Relaxed surfaces of AuInTe2 (I-42d)

Miller indices refer to the conventional cell with roughly a = 6.3 Å, c = 12.7 Å. A slab's termination, or an adsorbate's site, needn't be the most stable one. Unless it was free, the lattice is the bulk crystal's, which may come from another functional.

A (001) slab (8 Au, 8 In and 16 Te atoms), relaxed in r2SCAN+rVV10:
32
Lattice="6.4087 0 0 0 12.8174 0 0 0 27.1396" pbc="T T F"
Te 4.281 2.255 7.171
Te 2.127 4.154 7.171
In 0 9.613 8.205
In 0 3.204 8.943
Au 3.909 0.546 9.09
Au 2.5 5.863 9.09
Te 1.585 8.015 10.309
Te 4.823 11.211 10.309
Te 1.63 1.471 10.444
Te 4.779 4.938 10.444
Au 3.204 3.204 11.845
Au 3.204 9.613 11.825
In 0.058 6.473 12.089
In 6.351 12.753 12.089
Te 4.807 1.75 13.57
Te 1.602 4.659 13.57
Te 4.807 8.201 13.57
Te 1.602 11.025 13.57
In 3.146 6.473 15.051
In 3.262 12.753 15.051
Au 0 3.204 15.294
Au 0 9.613 15.315
Te 1.574 1.471 16.696
Te 4.834 4.938 16.696
Te 1.619 8.015 16.83
Te 4.79 11.211 16.83
Au 5.704 0.546 18.05
Au 0.705 5.863 18.05
In 3.204 3.204 18.196
In 3.204 9.613 18.934
Te 5.332 2.255 19.969
Te 1.077 4.154 19.969

A (102) slab (10 Au, 10 In and 20 Te atoms), relaxed in r2SCAN+rVV10 with the first 8 atoms held:
40
Lattice="6.4087 0 0 0 18.1139 0 0 0 23.5162" pbc="T T F"
Te 1.602 0.057 11.698
Au 3.204 2.261 11.758
Te 1.687 4.525 11.758
Au 3.204 6.79 11.758
Te 1.602 8.994 11.818
In 3.204 11.318 11.758
Te 1.518 13.582 11.758
In 3.204 15.847 11.758
Te 1.54 17.864 6.797
Te 1.457 13.261 6.858
Te 1.453 9.008 7.137
Te 1.403 4.243 7.21
Au 2.354 6.627 7.81
Au 2.782 11.167 7.967
In 2.532 15.493 7.967
In 2.552 1.934 8.291
Au 0.51 0.099 9.253
Au 0.414 13.869 9.255
Te 4.607 6.863 9.417
In 6.351 9.124 9.436
In 6.304 4.666 9.544
Te 4.905 11.553 9.523
Te 4.858 15.922 9.459
Te 4.955 2.118 9.655
Te 4.955 6.932 13.861
In 6.304 4.384 13.972
Te 4.905 15.612 13.993
Te 4.607 2.188 14.099
Te 4.858 11.243 14.057
In 6.351 18.041 14.081
Au 0.51 8.952 14.263
Au 0.414 13.296 14.261
In 2.552 7.116 15.225
In 2.532 11.671 15.549
Au 2.782 15.997 15.549
Au 2.354 2.424 15.706
Te 1.403 4.808 16.306
Te 1.453 0.043 16.379
Te 1.54 9.3 16.719
Te 1.457 13.904 16.658

A (110) slab (6 Au, 6 In and 12 Te atoms), relaxed in r2SCAN+rVV10 with the first 8 atoms held:
24
Lattice="7.8417 0 0 -2.6042 7.3967 0 0 0 25.7884" pbc="T T F"
Te 2.657 6.521 11.702
Au 0 0 11.761
Te -0.031 2.725 11.821
In 2.619 3.698 11.761
In 3.921 0 14.027
Au -1.302 3.698 14.027
Te -1.333 6.423 13.967
Te 3.959 2.822 14.087
Te 2.492 6.31 6.8
Te -0.124 2.745 7.223
Au 2.227 3.915 7.896
In 7.192 0.129 8.107
Au 1.874 7.283 9.204
Te 3.945 2.651 9.519
In -1.303 3.805 9.526
Te -1.083 6.596 9.578
Te 0.219 2.898 16.21
In -0.001 0.107 16.263
Te 2.643 6.35 16.269
Au 3.176 3.585 16.585
In 5.89 3.828 17.681
Au 3.529 0.217 17.893
Te -1.426 6.444 18.565
Te 3.794 2.612 18.988
